Relaxed structures: P63/mmc Li3P(0001) on Pmn21 Cu2CdGeS4(010)

6 cells of Li3P(0001) on 2 of Cu2CdGeS4(010), with [1-100] along [100]; the film is strained by +4.8% and −0.8% in the plane and +0.2% along its normal. The learned potential PET-MAD placed the film on the substrate, for up to three pairs of terminations. DFT then relaxed up to 6 Å on each side of the interface, with the rest of the substrate held and the rest of the film rigid, and the same atoms of each slab alone.

The interface (16 Cd, 32 Cu, 16 Ge, 108 Li, 36 P and 64 S atoms), relaxed in r2SCAN+rVV10:
272
Lattice="0 7.665 0 -12.5565 0 0 0 0 60.48" pbc="T T F"
S -11.72 1.771 6.796
S -5.442 1.771 6.796
S -11.716 5.896 6.798
S -5.438 5.896 6.798
Cu -9.647 1.886 7.543
Cu -3.368 1.886 7.543
Cu -9.644 5.775 7.546
Cu -3.366 5.775 7.546
S -8.484 7.663 7.655
S -2.206 7.663 7.655
Ge -12.503 0 7.884
Ge -6.225 0 7.884
Cd -12.449 3.834 8.06
Cd -6.17 3.834 8.06
S -8.747 3.831 8.151
S -2.468 3.831 8.151
S -11.927 0.004 10.082
S -5.648 0.004 10.082
Cd -9.377 7.664 10.086
Cd -3.099 7.664 10.086
Ge -9.383 3.832 10.307
Ge -3.105 3.832 10.307
S -11.614 3.834 10.469
S -5.336 3.834 10.469
Cu -12.527 1.886 11.217
Cu -6.249 1.886 11.217
Cu -12.528 5.787 11.215
Cu -6.25 5.787 11.215
S -8.525 2.065 11.355
S -2.246 2.065 11.355
S -8.525 5.601 11.355
S -2.246 5.601 11.355
S -11.664 1.768 13.349
S -5.385 1.768 13.349
S -11.664 5.897 13.349
S -5.385 5.897 13.349
Cu -9.395 1.925 13.487
Cu -3.117 1.925 13.487
Cu -9.395 5.74 13.487
Cu -3.117 5.74 13.487
S -8.455 0 14.267
S -2.177 0 14.267
Ge -12.494 0 14.444
Ge -6.216 0 14.444
Cd -12.51 3.833 14.583
S -8.772 3.833 14.602
Cd -6.231 3.833 14.583
S -2.494 3.833 14.602
S -11.911 0 16.611
Cd -9.371 0 16.63
S -5.633 0 16.611
Cd -3.092 0 16.63
Ge -9.355 3.833 16.77
Ge -3.076 3.833 16.77
S -11.594 3.833 16.946
S -5.316 3.833 16.946
Cu -12.534 1.908 17.726
Cu -6.256 1.908 17.726
Cu -12.534 5.757 17.726
Cu -6.256 5.757 17.726
S -8.525 2.065 17.864
S -2.246 2.065 17.864
S -8.525 5.601 17.864
S -2.246 5.601 17.864
S -11.664 1.768 19.858
S -5.385 1.768 19.858
S -11.664 5.897 19.858
S -5.385 5.897 19.858
Cu -9.395 1.925 19.996
Cu -3.117 1.925 19.996
Cu -9.395 5.74 19.996
Cu -3.117 5.74 19.996
S -8.455 0 20.776
S -2.177 0 20.776
Ge -12.494 0 20.953
Ge -6.216 0 20.953
Cd -12.51 3.833 21.092
S -8.772 3.833 21.111
Cd -6.231 3.833 21.092
S -2.494 3.833 21.111
S -11.911 0 23.12
Cd -9.371 0 23.139
S -5.633 0 23.12
Cd -3.092 0 23.139
Ge -9.355 3.833 23.279
Ge -3.076 3.833 23.279
S -11.594 3.833 23.455
S -5.316 3.833 23.455
Cu -12.534 1.908 24.235
Cu -6.256 1.908 24.235
Cu -12.534 5.757 24.235
Cu -6.256 5.757 24.235
S -8.525 2.065 24.373
S -2.246 2.065 24.373
S -8.525 5.601 24.373
S -2.246 5.601 24.373
S -11.699 1.722 26.385
S -5.436 1.751 26.401
S -11.706 5.844 26.408
Cu -3.206 5.8 26.44
S -5.455 5.883 26.411
Cu -9.45 1.84 26.458
Cu -3.164 1.939 26.486
Cu -9.434 5.714 26.483
S -2.167 7.663 27.172
S -8.5 7.631 27.277
S -8.757 3.755 27.449
S -2.608 3.909 27.518
Ge -12.496 7.621 27.538
Ge -6.263 7.648 27.537
Cd -0.082 3.724 27.604
Cd -6.233 3.812 27.708
Cd -3.196 0.465 29.363
Ge -9.348 3.867 29.575
Cd -9.436 7.505 29.628
S -11.933 0.2 29.714
S -5.672 0.218 29.712
Ge -3.156 3.953 29.688
S -11.502 4.301 29.797
S -5.332 3.869 30.085
S -1.883 2.309 30.469
S -8.188 5.5 30.491
S -8.746 2.079 30.825
S -2.504 5.875 30.769
Cu -4.497 6.965 31.51
Cu -0.528 7.065 31.505
Cu -6.932 3.269 31.719
Cu -11.385 3.835 31.885
Li -6.987 0.42 32.072
Li -1.388 4.134 32.055
Li -10.977 0.978 32.335
Li -2.668 1.355 32.523
Li -4.77 4.556 32.495
Li -8.913 5.126 32.655
Li -8.916 2.339 33.354
Li -2.688 6.146 33.435
Li -11.15 6.162 33.676
P -4.816 7.471 33.65
P -0.619 7.553 33.695
Li -4.907 2.281 33.766
P -9 7.442 33.77
Li -0.59 2.351 33.931
P -2.794 3.549 33.943
P -6.884 3.704 33.909
P -11.026 3.603 33.961
Li -6.873 6.174 33.952
Li -7.056 1.097 34.884
Li -0.716 4.856 34.906
Li -10.935 1.028 34.967
Li -2.746 1.006 34.995
Li -9.005 4.766 35.096
Li -4.718 4.76 35.06
Li -4.852 7.403 36.239
Li -0.592 7.406 36.238
Li -6.873 3.544 36.337
Li -8.98 7.37 36.273
Li -2.7 3.532 36.354
Li -11.156 3.578 36.366
P -11.098 0.924 37.521
P -6.898 0.917 37.494
P -2.721 0.907 37.516
Li -9.001 2.217 37.493
Li -4.807 2.219 37.526
P -0.628 4.757 37.526
Li -11.091 6.062 37.534
Li -2.721 6.054 37.501
Li -0.634 2.214 37.552
P -9.001 4.746 37.567
P -4.819 4.759 37.562
Li -6.909 6.052 37.56
Li -11.093 3.564 38.8
Li -6.907 3.564 38.8
Li -2.722 3.564 38.8
Li -9 7.397 38.8
Li -4.815 7.397 38.8
Li -0.629 7.397 38.8
Li -11.093 0.991 40.049
Li -6.907 0.991 40.049
Li -2.722 0.991 40.049
Li -9 4.823 40.049
Li -4.815 4.823 40.049
Li -0.629 4.823 40.049
Li -9 2.307 41.312
Li -4.814 2.307 41.312
Li -0.629 2.307 41.312
P -11.093 3.609 41.312
P -6.907 3.609 41.312
P -2.722 3.609 41.312
Li -11.093 6.14 41.312
Li -6.907 6.14 41.312
Li -2.722 6.14 41.312
P -9 7.442 41.312
P -4.815 7.442 41.312
P -0.629 7.442 41.312
Li -11.093 0.992 42.574
Li -6.907 0.992 42.574
Li -2.722 0.992 42.574
Li -9 4.824 42.574
Li -4.815 4.824 42.574
Li -0.629 4.824 42.574
Li -11.093 3.565 43.824
Li -6.907 3.565 43.824
Li -2.722 3.565 43.824
Li -9 7.397 43.824
Li -4.814 7.397 43.824
Li -0.629 7.397 43.824
P -11.093 0.946 45.086
P -6.907 0.946 45.086
P -2.722 0.946 45.086
Li -9 2.248 45.086
Li -4.814 2.248 45.086
Li -0.629 2.248 45.086
P -9 4.778 45.086
P -4.814 4.778 45.086
P -0.629 4.778 45.086
Li -11.092 6.08 45.086
Li -6.907 6.08 45.086
Li -2.721 6.08 45.086
Li -11.093 3.564 46.348
Li -6.907 3.564 46.348
Li -2.722 3.564 46.348
Li -9 7.397 46.348
Li -4.815 7.397 46.348
Li -0.629 7.397 46.348
Li -11.093 0.991 47.597
Li -6.907 0.991 47.597
Li -2.722 0.991 47.597
Li -9 4.823 47.597
Li -4.815 4.823 47.597
Li -0.629 4.823 47.597
Li -9 2.307 48.86
Li -4.814 2.307 48.86
Li -0.629 2.307 48.86
P -11.093 3.609 48.86
P -6.907 3.609 48.86
P -2.722 3.609 48.86
Li -11.093 6.14 48.86
Li -6.907 6.14 48.86
Li -2.722 6.14 48.86
P -9 7.442 48.86
P -4.815 7.442 48.86
P -0.629 7.442 48.86
Li -11.095 0.979 50.113
Li -6.91 0.979 50.113
Li -2.724 0.979 50.113
Li -9.002 4.811 50.113
Li -4.817 4.811 50.113
Li -0.631 4.811 50.113
Li -11.094 3.552 51.327
Li -6.909 3.552 51.327
Li -2.723 3.552 51.327
Li -9.002 7.385 51.327
Li -4.816 7.385 51.327
Li -0.63 7.385 51.327
Li -9 2.217 52.529
Li -4.815 2.217 52.529
Li -0.629 2.217 52.529
Li -11.093 6.05 52.529
Li -6.907 6.05 52.529
Li -2.722 6.05 52.529
P -11.093 0.917 52.638
P -6.908 0.917 52.638
P -2.722 0.917 52.638
P -9.001 4.75 52.638
P -4.815 4.75 52.638
P -0.629 4.75 52.638
Li -11.092 3.559 53.767
Li -6.906 3.559 53.767
Li -2.721 3.559 53.767
Li -8.999 7.392 53.767
Li -4.814 7.392 53.767
Li -0.628 7.392 53.767

The strained slab of P63/mmc Li3P(0001) alone (108 Li and 36 P atoms), relaxed in r2SCAN+rVV10:
144
Lattice="0 7.665 0 -12.5565 0 0 0 0 34.56" pbc="T T F"
Li -11.1 0.968 6.702
Li -6.914 0.968 6.702
Li -2.728 0.968 6.702
Li -9.007 4.801 6.702
Li -4.821 4.801 6.702
Li -0.636 4.801 6.702
P -11.099 3.622 7.815
P -6.914 3.622 7.815
P -2.728 3.622 7.815
P -9.006 7.454 7.815
P -4.821 7.454 7.815
P -0.635 7.454 7.815
Li -9.007 2.318 7.905
Li -4.821 2.318 7.905
Li -0.635 2.318 7.905
Li -11.099 6.15 7.905
Li -6.914 6.15 7.905
Li -2.728 6.15 7.905
Li -11.099 0.974 9.142
Li -6.913 0.974 9.142
Li -2.728 0.974 9.142
Li -9.006 4.807 9.142
Li -4.821 4.807 9.142
Li -0.635 4.807 9.142
Li -11.099 3.552 10.348
Li -6.914 3.552 10.348
Li -2.728 3.552 10.348
Li -9.006 7.385 10.348
Li -4.821 7.385 10.348
Li -0.635 7.385 10.348
P -11.099 0.907 11.622
P -6.914 0.907 11.622
P -2.728 0.907 11.622
Li -9.007 2.21 11.62
Li -4.821 2.21 11.62
Li -0.635 2.21 11.62
P -9.007 4.74 11.622
P -4.821 4.74 11.622
P -0.636 4.74 11.622
Li -11.099 6.043 11.62
Li -6.914 6.043 11.62
Li -2.728 6.043 11.62
Li -11.1 3.549 12.867
Li -6.914 3.549 12.867
Li -2.728 3.549 12.867
Li -9.007 7.381 12.867
Li -4.821 7.381 12.867
Li -0.636 7.381 12.867
Li -11.099 0.975 14.116
Li -6.914 0.975 14.116
Li -2.728 0.975 14.116
Li -9.007 4.807 14.116
Li -4.821 4.807 14.116
Li -0.636 4.807 14.116
Li -9.007 2.292 15.378
Li -4.821 2.292 15.378
Li -0.635 2.292 15.378
P -11.099 3.594 15.378
P -6.914 3.594 15.378
P -2.728 3.594 15.378
Li -11.099 6.124 15.378
Li -6.914 6.124 15.378
Li -2.728 6.124 15.378
P -9.007 7.426 15.378
P -4.821 7.426 15.378
P -0.636 7.426 15.378
Li -11.099 0.976 16.641
Li -6.914 0.976 16.641
Li -2.728 0.976 16.641
Li -9.007 4.809 16.641
Li -4.821 4.809 16.641
Li -0.636 4.809 16.641
Li -11.099 3.549 17.89
Li -6.914 3.549 17.89
Li -2.728 3.549 17.89
Li -9.007 7.382 17.89
Li -4.821 7.382 17.89
Li -0.635 7.382 17.89
P -11.099 0.93 19.152
P -6.914 0.93 19.152
P -2.728 0.93 19.152
Li -9.006 2.232 19.153
Li -4.821 2.232 19.153
Li -0.635 2.232 19.153
P -9.007 4.763 19.152
P -4.821 4.763 19.152
P -0.635 4.763 19.152
Li -11.099 6.065 19.153
Li -6.913 6.065 19.153
Li -2.728 6.065 19.153
Li -11.1 3.549 20.414
Li -6.914 3.549 20.414
Li -2.728 3.549 20.414
Li -9.007 7.381 20.414
Li -4.821 7.381 20.414
Li -0.636 7.381 20.414
Li -11.099 0.975 21.664
Li -6.914 0.975 21.664
Li -2.728 0.975 21.664
Li -9.007 4.807 21.664
Li -4.821 4.807 21.664
Li -0.636 4.807 21.664
Li -9.007 2.292 22.926
Li -4.821 2.292 22.926
Li -0.635 2.292 22.926
P -11.099 3.594 22.926
P -6.914 3.594 22.926
P -2.728 3.594 22.926
Li -11.099 6.124 22.926
Li -6.914 6.124 22.926
Li -2.728 6.124 22.926
P -9.007 7.426 22.926
P -4.821 7.426 22.926
P -0.636 7.426 22.926
Li -11.102 0.963 24.179
Li -6.916 0.963 24.179
Li -2.731 0.963 24.179
Li -9.009 4.796 24.179
Li -4.824 4.796 24.179
Li -0.638 4.796 24.179
Li -11.101 3.536 25.394
Li -6.915 3.536 25.394
Li -2.73 3.536 25.394
Li -9.008 7.369 25.394
Li -4.822 7.369 25.394
Li -0.637 7.369 25.394
Li -9.007 2.202 26.596
Li -4.821 2.202 26.596
Li -0.636 2.202 26.596
Li -11.099 6.034 26.596
Li -6.914 6.034 26.596
Li -2.728 6.034 26.596
P -11.1 0.901 26.705
P -6.914 0.901 26.705
P -2.729 0.901 26.705
P -9.007 4.734 26.705
P -4.822 4.734 26.705
P -0.636 4.734 26.705
Li -11.098 3.543 27.834
Li -6.913 3.543 27.834
Li -2.727 3.543 27.834
Li -9.006 7.376 27.834
Li -4.82 7.376 27.834
Li -0.634 7.376 27.834
